Relaxed structures from a DFT study of a free-standing (010) film of 5 cation layers cut from polar orthorhombic (Pca21) Hf0.5Zr0.5O2; polar axis c, Hf and Zr in alternate planes, bare

They can include metastable forms, forms that only their symmetry keeps from distorting, and reference structures, such as a clean host or a free molecule. Many lattices were held, and may come from another functional. Learned potentials proposed many of the starting structures, and made any amorphous part.

A film (5 Hf, 20 O and 5 Zr atoms), relaxed in r2SCAN+rVV10:
30
Lattice="5.0614 0 0 -0.0189 5.2481 0 0 0 26" pbc="T T F"
O 4.576 0.821 7.031
O 2.035 1.831 7.019
Zr 3.7 2.314 7.965
Hf 1.166 0.376 8.061
O 5.006 3.883 8.835
O 2.457 4.098 8.838
O 0.012 1.383 9.441
O 2.529 1.355 9.443
Hf 1.245 2.906 10.269
Zr 3.758 5.069 10.281
O 3.126 3.329 11.226
O 0.603 4.623 11.231
O 3.159 0.702 12.044
O 0.636 2.019 12.021
Hf 1.27 0.252 12.971
Zr 3.79 2.484 12.993
O -0.004 3.962 13.921
O 2.496 4.031 13.875
O 0.014 1.323 14.357
O 2.502 1.358 14.387
Hf 1.292 2.901 15.293
Zr 3.816 5.107 15.281
O 3.243 3.139 16.046
O 0.653 4.633 16.304
O 0.51 2.065 17.064
O 3.236 5.238 17.275
Zr 4.129 3.363 17.938
Hf 1.521 0.624 18.007
O 2.783 2.189 18.739
O 0.368 4.613 18.981

A film (5 Hf, 20 O and 5 Zr atoms), relaxed in r2SCAN+rVV10:
30
Lattice="5.0614 0 0 -0.0189 5.2481 0 0 0 26" pbc="T T F"
O 2.896 0.865 7.017
O 0.374 1.792 7.005
Zr 3.816 2.326 7.97
Hf 1.288 0.372 8.069
O 0.007 4.004 8.83
O 2.52 3.986 8.849
O 2.44 1.354 9.462
O 4.983 1.389 9.452
Hf 1.235 2.909 10.281
Zr 3.755 5.067 10.292
O 3.116 3.324 11.247
O 0.591 4.625 11.251
O 0.634 2.015 12.033
O 3.158 0.701 12.055
Hf 1.27 0.251 12.987
Zr 3.789 2.482 13.008
O -0.003 3.959 13.937
O 2.497 4.031 13.892
O 0.016 1.32 14.372
O 2.504 1.358 14.401
Hf 1.294 2.899 15.308
Zr 3.817 5.105 15.298
O 3.245 3.137 16.063
O 0.655 4.632 16.319
O 0.512 2.064 17.08
O 3.239 5.236 17.291
Hf 1.524 0.623 18.023
Zr 4.132 3.361 17.953
O 2.785 2.188 18.756
O 0.371 4.61 18.995

A film (5 Hf, 20 O and 5 Zr atoms), relaxed in r2SCAN+rVV10:
30
Lattice="5.0614 0 0 -0.0189 5.2481 0 0 0 26.2" pbc="T T F"
O 3.117 0.881 7.015
O 0.59 1.814 7.011
Zr 4.032 2.335 7.986
Hf 1.505 0.381 8.056
O 2.734 3.993 8.833
O 0.233 4.011 8.864
O 0.142 1.383 9.461
O 2.647 1.356 9.451
Hf 1.455 2.894 10.307
Zr 3.964 5.058 10.28
O 3.323 3.34 11.228
O 0.723 4.583 11.338
O 3.324 0.787 11.996
O 0.86 2.047 12.059
Hf 1.596 0.193 12.948
Zr 4.032 2.458 13.027
O 2.815 4.029 13.75
O 0.149 0.944 14.175
O 2.679 1.342 14.534
O 0.133 3.587 14.495
Zr 3.888 4.927 15.423
Hf 1.203 2.277 15.641
O 2.506 3.703 16.321
O 4.789 1.216 16.61
O 4.894 3.948 17.234
O 2.149 1.357 17.372
Zr 3.425 2.775 18.137
Hf 0.792 0.197 18.256
O 2.191 4.098 18.987
O 4.651 1.464 19.189
